Relaxed structures: C2/m HgCdO2(11-1) on I-42d CdGeAs2(110)

4 cells of HgCdO2(11-1) on 2 of CdGeAs2(110), with [1-10] along [1-11]; the film is strained by +2.5% and +0.6% in the plane and −1.1% along its normal. The learned potential PET-MAD placed the film on the substrate, for up to three pairs of terminations. DFT then relaxed up to 6 Å on each side of the interface, with the rest of the substrate held and the rest of the film rigid, and the same atoms of each slab alone.

The interface (44 As, 54 Cd, 22 Ge, 32 Hg and 64 O atoms), relaxed in r2SCAN+rVV10:
216
Lattice="7.0349 0 0 3.0638 13.4978 0 0 0 57.6" pbc="T T F"
As 2.595 6.119 6.796
As 7.644 12.867 6.796
As 6.839 2.528 7.216
As 4.853 9.277 7.216
Ge 6.551 0.163 7.723
Cd 2.204 3.675 7.67
Ge 4.565 6.912 7.723
Cd 7.254 10.424 7.67
As 6.135 5.865 9.219
Cd 1.619 6.717 9.239
As 4.149 12.614 9.219
Cd 6.668 13.466 9.239
Ge 6.009 3.418 9.328
Ge 4.024 10.167 9.328
As 3.709 2.598 9.516
As 8.758 9.347 9.516
As 7.205 2.644 11.34
As 5.219 9.392 11.34
Cd 0.008 0.012 11.477
Ge 2.498 3.364 11.476
Cd 5.057 6.761 11.477
Ge 7.548 10.113 11.476
As 2.589 5.811 11.558
As 7.638 12.56 11.558
As 3.58 2.434 13.448
As 8.629 9.183 13.448
Ge 3.517 0 13.568
Cd 6.042 3.374 13.568
Ge 1.532 6.749 13.568
Cd 4.057 10.123 13.568
As 6.249 6.002 13.689
As 4.264 12.751 13.689
As 2.732 6.002 15.555
As 7.781 12.751 15.555
Ge 0 0 15.676
Cd 2.525 3.374 15.676
Ge 5.049 6.749 15.676
Cd 7.574 10.123 15.676
As 7.097 2.434 15.796
As 5.112 9.183 15.796
As 6.105 5.809 17.662
As 4.119 12.557 17.662
Cd 3.517 0 17.783
Ge 6.042 3.374 17.783
Cd 1.532 6.749 17.783
Ge 4.057 10.123 17.783
As 3.725 2.628 17.904
As 8.774 9.376 17.904
As 7.242 2.628 19.769
As 5.256 9.376 19.769
Cd 0 0 19.89
Ge 2.525 3.374 19.89
Cd 5.049 6.749 19.89
Ge 7.574 10.123 19.89
As 2.587 5.809 20.011
As 7.636 12.557 20.011
As 3.58 2.434 21.876
As 8.629 9.183 21.876
Ge 3.517 0 21.997
Cd 6.042 3.374 21.997
Ge 1.532 6.749 21.997
Cd 4.057 10.123 21.997
As 6.249 6.002 22.118
As 4.264 12.751 22.118
As 2.777 5.909 23.896
As 7.748 12.789 24.006
Ge 5.055 6.753 24.084
Cd 7.556 10.175 24.063
Ge 10.085 13.493 24.091
As 7.07 2.42 24.224
Cd 2.547 3.258 24.213
As 5.119 9.195 24.27
As 6.183 5.751 25.992
Cd 1.593 6.818 25.998
As 4.133 12.588 26.093
Ge 5.964 3.315 26.206
As 8.818 9.422 26.245
Ge 4.078 10.152 26.267
Cd 6.623 13.481 26.305
As 3.64 2.628 26.548
Cd 4.667 6.606 27.889
Cd 6.852 0.226 28.113
As 5.43 9.184 28.176
As 7.03 2.85 28.319
Ge 2.263 3.737 28.318
Ge 7.753 10.164 28.273
As 2.226 6.131 28.401
As 7.52 12.529 28.588
O 8.375 9.443 29.763
O 4.94 9.695 29.789
Hg 5.4 12.534 30.02
O 2.452 3.455 30.148
Hg 9.862 12.497 30.833
O 5.554 3.436 30.929
Cd 3.209 8.642 30.86
Hg 1.971 5.306 31.046
Cd 6.824 8.556 31.032
Hg 5.317 5.368 31.116
Cd 3.875 1.975 31.216
Cd 7.3 2.132 31.228
O 5.037 7.321 31.41
O 2.007 0.83 31.476
O 5.576 0.61 31.611
O 8.603 7.193 31.645
O 3.343 9.191 33.043
O 6.85 9.196 33.152
O 3.738 2.445 33.443
O 7.328 2.488 33.447
Hg 3.324 11.093 33.646
Cd 5.092 7.751 33.74
Hg 6.819 11.11 33.696
Cd 1.999 0.927 33.75
Cd 5.524 0.95 33.796
Cd 8.65 7.734 33.794
Hg 3.568 4.362 33.863
Hg 7.093 4.403 33.86
O 3.401 6.294 34.304
O 6.856 6.324 34.3
O 3.306 12.963 34.306
O 6.798 12.983 34.307
O 1.921 1.353 35.962
O 5.439 1.353 35.962
O 5.212 8.102 35.962
O 8.729 8.102 35.962
Hg 1.805 3.228 36.558
Hg 5.322 3.228 36.558
Cd 3.45 6.603 36.557
Cd 6.967 6.603 36.557
Hg 5.096 9.977 36.558
Hg 8.613 9.977 36.558
Cd 3.223 13.352 36.557
Cd 6.74 13.352 36.557
O 1.686 5.104 37.151
O 5.203 5.104 37.151
O 4.977 11.853 37.151
O 8.494 11.853 37.151
O 0.153 0.343 38.765
O 3.67 0.343 38.765
O 3.444 7.092 38.765
O 6.961 7.092 38.765
Hg 3.554 2.217 39.36
Hg 7.072 2.217 39.36
Cd 1.681 5.592 39.359
Cd 5.199 5.592 39.359
Hg 3.327 8.966 39.36
Hg 6.845 8.966 39.36
Cd 4.972 12.341 39.359
Cd 8.489 12.341 39.359
O 3.435 4.093 39.953
O 6.953 4.093 39.953
O 3.208 10.842 39.953
O 6.726 10.842 39.953
O 1.675 6.081 41.567
O 5.193 6.081 41.567
O 4.966 12.83 41.567
O 8.483 12.83 41.567
Hg 1.786 1.206 42.163
Hg 5.303 1.206 42.163
Cd 3.431 4.582 42.161
Cd 6.948 4.582 42.161
Hg 5.077 7.955 42.163
Hg 8.594 7.955 42.163
Cd 3.204 11.331 42.161
Cd 6.721 11.331 42.161
O 1.667 3.083 42.755
O 5.184 3.083 42.755
O 4.957 9.832 42.755
O 8.475 9.832 42.755
O 3.425 5.07 44.369
O 6.942 5.07 44.369
O 3.198 11.819 44.369
O 6.715 11.819 44.369
Hg 3.535 0.196 44.965
Hg 7.052 0.196 44.965
Cd 1.662 3.571 44.964
Cd 5.18 3.571 44.964
Hg 3.308 6.945 44.965
Hg 6.826 6.945 44.965
Cd 4.953 10.32 44.964
Cd 8.47 10.32 44.964
O 3.416 2.072 45.557
O 6.933 2.072 45.557
O 3.189 8.821 45.557
O 6.707 8.821 45.557
O 1.665 3.862 47.25
O 5.183 3.862 47.25
O 4.956 10.611 47.25
O 8.473 10.611 47.25
Hg 1.554 5.785 47.68
Hg 5.072 5.785 47.68
Hg 4.845 12.533 47.68
Hg 8.363 12.533 47.68
Cd 3.423 2.413 47.785
Cd 6.94 2.413 47.785
Cd 3.196 9.161 47.785
Cd 6.713 9.161 47.785
O 1.666 0.957 48.111
O 5.183 0.957 48.111
O 4.957 7.706 48.111
O 8.474 7.706 48.111
O 3.403 2.593 50.135
O 6.92 2.593 50.135
O 3.176 9.342 50.135
O 6.693 9.342 50.135
Cd 1.661 1.085 50.377
Cd 5.178 1.085 50.377
Cd 4.951 7.834 50.377
Cd 8.469 7.834 50.377
Hg 3.303 4.553 50.498
Hg 6.82 4.553 50.498
Hg 3.076 11.302 50.498
Hg 6.593 11.302 50.498
O 3.204 6.506 50.784
O 6.721 6.506 50.784
O 6.495 13.255 50.784
O 10.012 13.255 50.784

The strained slab of C2/m HgCdO2(11-1) alone (32 Cd, 32 Hg and 64 O atoms), relaxed in r2SCAN+rVV10:
128
Lattice="7.0349 0 0 3.0638 13.4978 0 0 0 33.6" pbc="T T F"
O 1.912 3.617 6.788
O 5.429 3.617 6.788
O 5.203 10.366 6.788
O 8.72 10.366 6.788
Hg 1.817 5.569 7.082
Hg 5.334 5.569 7.082
Hg 5.107 12.317 7.082
Hg 8.625 12.318 7.082
Cd 3.683 2.284 7.189
Cd 7.2 2.284 7.189
Cd 3.456 9.032 7.189
Cd 6.973 9.032 7.189
O 1.943 0.783 7.434
O 5.46 0.783 7.434
O 1.716 7.532 7.434
O 5.233 7.532 7.434
O 3.681 2.403 9.451
O 7.198 2.403 9.451
O 3.454 9.152 9.45
O 6.971 9.152 9.451
Cd 1.923 0.954 9.791
Cd 5.441 0.954 9.791
Cd 5.214 7.703 9.791
Cd 8.731 7.703 9.791
Hg 3.568 4.329 9.884
Hg 7.085 4.329 9.884
Hg 3.341 11.078 9.884
Hg 6.858 11.078 9.884
O 3.456 6.259 10.31
O 6.974 6.259 10.31
O 3.23 13.008 10.31
O 6.747 13.008 10.31
O 1.928 1.306 12.008
O 5.445 1.306 12.008
O 5.218 8.055 12.008
O 8.736 8.055 12.008
Hg 1.812 3.18 12.603
Hg 5.329 3.18 12.603
Cd 3.456 6.556 12.602
Cd 6.974 6.556 12.602
Hg 5.102 9.929 12.603
Hg 8.62 9.929 12.603
Cd 3.229 13.305 12.602
Cd 6.747 13.305 12.602
O 1.692 5.056 13.196
O 5.21 5.056 13.196
O 4.983 11.805 13.196
O 8.501 11.805 13.196
O 0.16 0.295 14.81
O 3.677 0.295 14.81
O 3.45 7.044 14.81
O 6.968 7.044 14.81
Hg 3.561 2.17 15.406
Hg 7.078 2.17 15.406
Cd 1.688 5.545 15.405
Cd 5.205 5.545 15.405
Hg 3.334 8.918 15.406
Hg 6.851 8.918 15.406
Cd 4.979 12.294 15.405
Cd 8.496 12.294 15.405
O 3.442 4.046 15.998
O 6.959 4.046 15.998
O 3.215 10.795 15.998
O 6.732 10.795 15.998
O 1.682 6.033 17.612
O 5.199 6.033 17.612
O 4.973 12.782 17.612
O 8.49 12.782 17.612
Hg 1.792 1.159 18.208
Hg 5.31 1.159 18.208
Cd 3.437 4.534 18.207
Cd 6.955 4.534 18.207
Hg 5.083 7.908 18.208
Hg 8.6 7.908 18.208
Cd 3.21 11.283 18.207
Cd 6.728 11.283 18.207
O 1.673 3.035 18.8
O 5.191 3.035 18.8
O 4.964 9.784 18.8
O 8.482 9.784 18.8
O 3.431 5.023 20.414
O 6.949 5.023 20.414
O 3.204 11.772 20.414
O 6.722 11.772 20.414
Hg 3.542 0.148 21.01
Hg 7.059 0.148 21.01
Cd 1.669 3.523 21.009
Cd 5.186 3.523 21.009
Hg 3.315 6.897 21.01
Hg 6.832 6.897 21.01
Cd 4.96 10.272 21.009
Cd 8.477 10.272 21.009
O 3.423 2.024 21.603
O 6.94 2.024 21.603
O 3.196 8.773 21.603
O 6.713 8.773 21.603
O 1.672 3.815 23.295
O 5.189 3.815 23.295
O 4.962 10.564 23.295
O 8.48 10.564 23.295
Hg 1.561 5.737 23.725
Hg 5.079 5.737 23.725
Hg 4.852 12.486 23.725
Hg 8.369 12.486 23.725
Cd 3.429 2.365 23.83
Cd 6.947 2.365 23.83
Cd 3.203 9.114 23.83
Cd 6.72 9.114 23.83
O 1.673 0.91 24.157
O 5.19 0.91 24.157
O 4.963 7.659 24.157
O 8.481 7.659 24.157
O 3.409 2.546 26.18
O 6.927 2.546 26.18
O 3.183 9.295 26.18
O 6.7 9.295 26.18
Cd 1.667 1.037 26.422
Cd 5.185 1.037 26.422
Cd 4.958 7.786 26.422
Cd 8.476 7.786 26.422
Hg 3.309 4.506 26.544
Hg 6.827 4.506 26.544
Hg 3.083 11.255 26.544
Hg 6.6 11.255 26.544
O 3.211 6.459 26.829
O 6.728 6.459 26.829
O 6.501 13.207 26.829
O 10.019 13.207 26.829
